Relaxed point defects in Cd4SeS3 (Pmn21)

Each is one defect in a periodic cell, named by the atoms that it adds and removes. Nearby atoms may have rearranged, and its site needn't be the most stable one. Unless it was free, the lattice is the bulk crystal's, which may come from another functional.

One interstitial C atom (CCd24S18Se6, charge +2), loosely relaxed in r2SCAN:
49
Lattice="0 7.2862 -6.8428 8.4139 0 -6.8428 -8.4139 -7.2862 -6.8428" pbc="T T T"
Cd 2.154 2.433 -17.303
Cd 0.069 -1.348 -17.248
S -2.095 -2.44 -16.469
Se 0.002 1.18 -16.414
Cd -2.569 -2.835 -14.099
Cd 2.1 -2.52 -13.86
Cd -4.216 1.288 -13.888
Cd 4.246 1.261 -13.87
Cd 0.044 1.84 -13.944
Cd 6.445 4.81 -13.872
Cd 0.042 -6.138 -13.809
C 0.313 -1.471 -12.986
S -2.05 -4.931 -12.944
Se -4.205 -1.195 -12.932
S -2.134 2.397 -12.895
S 2.178 2.385 -12.871
S -0.863 -0.815 -12.266
Cd 6.27 2.434 -10.48
Cd -6.241 -4.842 -10.423
Cd -2.149 -4.826 -10.414
Cd -4.193 -1.199 -10.261
Cd -2.194 2.489 -10.327
Cd 2.195 2.468 -10.317
Cd 4.207 6.121 -10.302
Cd 4.236 -1.149 -10.217
S -4.189 -6.038 -9.553
S -4.226 1.221 -9.551
S -2.062 4.884 -9.57
S -6.267 -2.457 -9.526
Se -0.004 1.262 -9.493
S 4.242 1.268 -9.495
S 2.124 4.877 -9.542
S -2.14 -2.475 -9.435
S 2.223 -2.521 -9.436
Cd 0.075 -1.319 -9.303
Cd 4.211 1.239 -6.959
Cd 2.022 4.833 -7
Cd 2.235 -2.51 -6.856
Cd -2.187 -2.471 -6.842
Cd 0.036 1.244 -6.798
S 0.032 -1.29 -6.248
S -2.097 2.426 -6.16
S -6.307 -4.885 -6.143
Se 4.327 -1.212 -6.081
S 2.149 2.451 -6.118
S 0.025 6.056 -6.088
Se -4.289 -1.18 -6.028
Cd 0.042 -1.294 -3.644
Se 0.006 1.194 -2.759

One interstitial C atom (CCd24S18Se6, charge +4), loosely relaxed in r2SCAN:
49
Lattice="0 7.2862 -6.8428 8.4139 0 -6.8428 -8.4139 -7.2862 -6.8428" pbc="T T T"
Cd 0.004 -1.392 -17.141
Cd 2.117 2.479 -16.911
S -2.148 -2.444 -16.375
Se -0.014 1.111 -16.258
Cd -3.751 1.053 -14.091
Cd -2.497 -2.331 -13.954
Cd 0.005 -6.569 -13.949
Cd 2.393 -2.282 -13.947
Cd 4.272 1.316 -13.868
Cd 6.416 4.714 -13.883
Cd 0.013 1.829 -13.756
S -1.513 -4.576 -12.86
Se -4.459 -1.103 -12.883
S -2.185 2.522 -12.89
S 2.208 2.463 -12.932
S 1.448 -4.557 -12.811
C -0.034 -3.7 -12.789
S -0.051 -1.979 -12.82
Cd -6.26 -4.828 -10.385
Cd 2.178 2.484 -10.398
Cd 6.266 2.46 -10.401
Cd 4.185 6.054 -10.366
Cd -2.15 2.497 -10.32
Cd -2.09 -4.794 -10.194
Cd 4.288 -1.185 -10.185
Cd -4.197 -1.148 -10.248
Cd 0.031 -1.269 -10.066
S -4.176 -6.062 -9.664
S -4.21 1.259 -9.556
S 2.115 4.871 -9.573
S -6.264 -2.453 -9.534
S -2.133 -2.404 -9.508
S 2.164 -2.4 -9.477
Se 0.017 1.25 -9.547
S 4.219 1.263 -9.547
S -2.039 4.876 -9.538
Cd 3.698 1.039 -7.16
Cd 1.955 4.75 -7.095
Cd -2.047 -2.357 -6.96
Cd 2.179 -2.417 -6.909
Cd -0.048 1.186 -6.87
S 0.066 -1.249 -6.176
Se 4.361 -1.193 -6.123
S -2.094 2.408 -6.075
S 2.039 2.458 -6.066
Se -4.112 -1.104 -5.983
S -0.008 5.872 -5.973
Cd 0.032 -1.32 -3.657
Se 0.007 1.185 -2.756

One interstitial C atom (CCd24S18Se6), loosely relaxed in r2SCAN:
49
Lattice="0 7.2862 -6.8428 8.4139 0 -6.8428 -8.4139 -7.2862 -6.8428" pbc="T T T"
Cd 2.269 2.469 -17.219
Cd 0.054 -1.324 -16.853
Se 0.034 1.333 -16.416
Cd -2.397 -2.764 -13.961
S -0.441 -0.883 -13.959
Cd -4.082 1.158 -13.8
Cd 4.158 1.213 -13.755
Cd -0.105 1.72 -13.8
Cd 6.403 4.749 -13.684
Cd 0.027 -6.287 -13.618
Cd 2.068 -2.773 -13.621
S -2.076 -4.983 -12.909
S 2.102 2.431 -12.857
Se -4.22 -1.307 -12.833
S -2.216 2.567 -12.811
C 0.378 -1.661 -12.743
Cd 0.054 -1.32 -10.591
Cd -2.177 -4.775 -10.372
Cd 6.269 2.315 -10.41
Cd -6.24 -4.882 -10.323
Cd 2.143 2.444 -10.296
Cd 4.153 6.051 -10.259
Cd -4.182 -1.256 -10.162
Cd 4.242 -1.244 -10.206
Cd -2.117 2.444 -10.247
S 6.222 4.724 -9.608
S -4.158 -6.101 -9.488
S 2.131 -2.455 -9.485
S -2.027 -2.414 -9.486
Se 0.02 1.115 -9.488
S 4.196 1.194 -9.469
S -6.224 -2.54 -9.367
S -4.177 1.187 -9.446
S -2.077 4.834 -9.395
S 2.094 4.82 -9.391
Cd 2.082 -2.479 -6.967
Cd -2.079 -2.357 -6.946
Cd 4.188 1.214 -6.927
Cd 0.029 1.11 -6.832
Cd 1.977 4.788 -6.832
Se 4.221 -1.263 -6.052
S -2.098 2.316 -6.099
S -6.227 -5.167 -6.04
Se -4.266 -1.257 -6.015
S 0.035 -1.3 -6.024
S 2.102 2.367 -6.034
S -0.024 5.94 -5.819
Cd 0.015 -1.339 -3.483
Se 0.015 1.15 -2.586

One interstitial C atom (CCd24S18Se6, charge -2), relaxed in r2SCAN:
49
Lattice="0 7.2862 -6.8428 8.4139 0 -6.8428 -8.4139 -7.2862 -6.8428" pbc="T T T"
Cd 2.322 2.46 -17.372
Cd 0.029 -1.349 -17.112
Se 0.12 1.253 -16.487
S -2.075 -2.509 -16.26
Cd 4.26 1.31 -13.87
Cd 0.092 1.718 -13.884
Cd 1.653 -2.298 -13.765
Cd 6.381 4.786 -13.819
Cd -1.765 -2.845 -13.657
Cd -4.003 1.181 -13.733
Cd 0.119 -6.181 -13.58
Se -4.157 -1.391 -13.05
S -2.194 2.779 -12.952
S -2.142 -5.221 -12.868
Se 4.018 -1.123 -12.925
S 2.252 2.54 -12.896
S -0.993 -0.128 -12.796
C -0.157 -1.709 -12.747
Cd 0.168 -1.781 -10.604
Cd -1.964 2.277 -10.49
Cd -4.148 -1.241 -10.424
Cd 2.115 2.347 -10.356
Cd 6.308 2.432 -10.366
Cd -2.158 -4.854 -10.343
Cd -6.226 -4.847 -10.286
Cd 4.303 -1.234 -10.306
Cd 4.244 6.006 -10.143
S -4.104 1.184 -9.571
S -4.183 -6.118 -9.458
S -2.116 -2.464 -9.502
S -6.231 -2.443 -9.487
Se 0.081 0.938 -9.518
S 4.24 1.198 -9.506
S -2.057 4.739 -9.515
S 2.099 4.76 -9.485
S 2.297 -2.524 -9.402
Cd -2.201 -2.182 -7.003
Cd 4.136 1.165 -6.968
Cd 2.082 -2.375 -6.899
Cd 0.041 1.175 -6.921
Cd 2.061 4.744 -6.91
S -6.203 -4.869 -6.204
S -0.008 -1.225 -6.052
S -2.044 2.393 -6.079
Se 4.265 -1.277 -5.976
S 2.105 2.35 -6.016
S 0.014 5.942 -6.012
Cd 0.021 -1.336 -3.508
Se 0.024 1.15 -2.591

One interstitial C atom (CCd24S18Se6, charge -1, atomic moments summing to 0.6 μB), relaxed in r2SCAN:
49
Lattice="0 7.2862 -6.8428 8.4139 0 -6.8428 -8.4139 -7.2862 -6.8428" pbc="T T T"
Cd 2.33 2.463 -17.339
Cd 0.041 -1.36 -17.175
Se 0.094 1.245 -16.553
S -2.046 -2.49 -16.25
Cd 0.075 1.688 -13.992
Cd 1.752 -2.378 -13.799
Cd -4.083 1.246 -13.759
Cd 4.246 1.304 -13.836
Cd 6.382 4.781 -13.824
Cd -1.879 -2.681 -13.664
Cd 0.1 -6.176 -13.617
Se -4.164 -1.315 -13.007
S -2.1 -5.073 -12.911
S 2.198 2.512 -12.915
S -2.141 2.658 -12.936
C -0.021 -1.773 -12.692
S -0.8 -0.236 -12.73
Cd 0.049 -1.855 -10.476
Cd -2.194 -4.869 -10.374
Cd -4.171 -1.215 -10.369
Cd -1.974 2.329 -10.419
Cd 2.1 2.336 -10.363
Cd 6.307 2.435 -10.362
Cd -6.229 -4.86 -10.329
Cd 4.277 -1.217 -10.296
Cd 4.254 5.996 -10.171
S -4.196 -6.132 -9.475
S -6.246 -2.456 -9.507
Se 0.064 0.926 -9.515
S -4.107 1.198 -9.539
S 4.236 1.211 -9.513
S -2.066 4.771 -9.522
S 2.115 4.755 -9.506
S -2.183 -2.51 -9.441
S 2.255 -2.513 -9.416
Cd 4.182 1.212 -6.973
Cd 2.092 -2.384 -6.89
Cd -2.178 -2.266 -6.919
Cd 0.039 1.183 -6.911
Cd 2.077 4.757 -6.946
S -6.225 -4.878 -6.172
Se -4.387 -1.153 -6.079
S -0.004 -1.228 -6.057
S -2.052 2.398 -6.073
S 0.025 5.954 -6.052
Se 4.277 -1.242 -5.997
S 2.121 2.372 -6.046
Cd 0.035 -1.33 -3.514
Se 0.027 1.158 -2.609

One interstitial C atom (CCd24S18Se6, charge +1, atomic moments summing to 0.6 μB), loosely relaxed in r2SCAN:
49
Lattice="0 7.2862 -6.8428 8.4139 0 -6.8428 -8.4139 -7.2862 -6.8428" pbc="T T T"
Cd 0.036 -1.361 -17.256
Cd 2.163 2.437 -17.303
S -2.092 -2.454 -16.411
Se 0.028 1.173 -16.383
Cd -2.04 -2.732 -13.916
Cd 1.955 -2.534 -13.905
Cd 4.221 1.255 -13.871
Cd 0.06 1.799 -13.88
Cd -4.185 1.223 -13.82
Cd 6.399 4.797 -13.838
Cd 0.039 -6.178 -13.74
C -0.052 -1.741 -13.25
Se -4.11 -1.291 -13.008
S -2.073 -5.008 -12.91
S -2.148 2.492 -12.917
S 2.206 2.486 -12.887
S -0.479 -0.465 -12.39
Cd -2.138 -4.85 -10.383
Cd -6.233 -4.844 -10.383
Cd -4.172 -1.185 -10.375
Cd 6.261 2.437 -10.423
Cd -2.164 2.474 -10.362
Cd 4.219 -1.167 -10.257
Cd 2.194 2.467 -10.338
Cd 4.212 6.1 -10.241
S -6.251 -2.435 -9.575
Cd 0.022 -1.296 -9.639
S -4.208 1.221 -9.559
S -4.187 -6.049 -9.508
S 2.173 -2.494 -9.456
S 4.222 1.242 -9.493
S -2.1 4.869 -9.541
S 2.107 4.864 -9.526
S -2.158 -2.474 -9.449
Se 0.01 1.29 -9.414
Cd 4.191 1.257 -6.955
Cd 2.093 4.807 -6.976
Cd -2.238 -2.388 -6.884
Cd 2.156 -2.409 -6.883
Cd 0.01 1.216 -6.74
S -0.03 -1.278 -6.161
S -6.296 -4.904 -6.142
Se -4.401 -1.189 -6.056
S -2.126 2.411 -6.115
S 2.126 2.424 -6.08
S 0.037 5.992 -6.102
Se 4.293 -1.204 -6.048
Cd 0.015 -1.297 -3.586
Se 0.006 1.196 -2.703

One interstitial C atom (CCd24S18Se6, charge +3, atomic moments summing to 0.5 μB), loosely relaxed in r2SCAN:
49
Lattice="0 7.2862 -6.8428 8.4139 0 -6.8428 -8.4139 -7.2862 -6.8428" pbc="T T T"
Cd 0.008 -1.365 -17.137
Cd 2.113 2.479 -17.054
S -2.152 -2.436 -16.398
Se -0.018 1.13 -16.257
Cd -3.771 1.069 -14.058
Cd 0.024 -6.487 -13.908
Cd -2.409 -2.364 -13.949
Cd 2.334 -2.311 -13.948
Cd 4.254 1.308 -13.864
Cd 6.415 4.735 -13.875
Cd 0.018 1.789 -13.766
Se -4.402 -1.133 -12.889
S -2.169 2.516 -12.871
S 2.2 2.466 -12.914
S -1.519 -4.582 -12.822
S 1.492 -4.563 -12.772
S -0.033 -1.952 -12.8
C -0.017 -3.7 -12.723
Cd -6.271 -4.821 -10.375
Cd 2.16 2.481 -10.38
Cd 6.271 2.464 -10.402
Cd -2.107 -4.803 -10.287
Cd -2.151 2.48 -10.298
Cd 4.181 6.075 -10.343
Cd 0.029 -1.288 -10.223
Cd -4.163 -1.154 -10.243
Cd 4.247 -1.202 -10.209
S -4.19 -6.049 -9.631
S -6.253 -2.437 -9.558
S 4.217 1.256 -9.555
S 2.109 4.872 -9.559
S -2.117 -2.42 -9.496
S 2.147 -2.412 -9.464
Se 0.015 1.219 -9.533
S -4.225 1.26 -9.549
S -2.061 4.875 -9.536
Cd 3.734 1.055 -7.155
Cd 1.971 4.772 -7.07
Cd -2.047 -2.368 -6.969
Cd 2.159 -2.421 -6.924
Cd -0.046 1.179 -6.866
S 0.058 -1.251 -6.153
Se 4.338 -1.195 -6.11
S -2.1 2.412 -6.086
S 2.046 2.457 -6.069
Se -4.132 -1.125 -6.008
S -0.007 5.903 -5.984
Cd 0.019 -1.316 -3.637
Se 0.002 1.181 -2.749
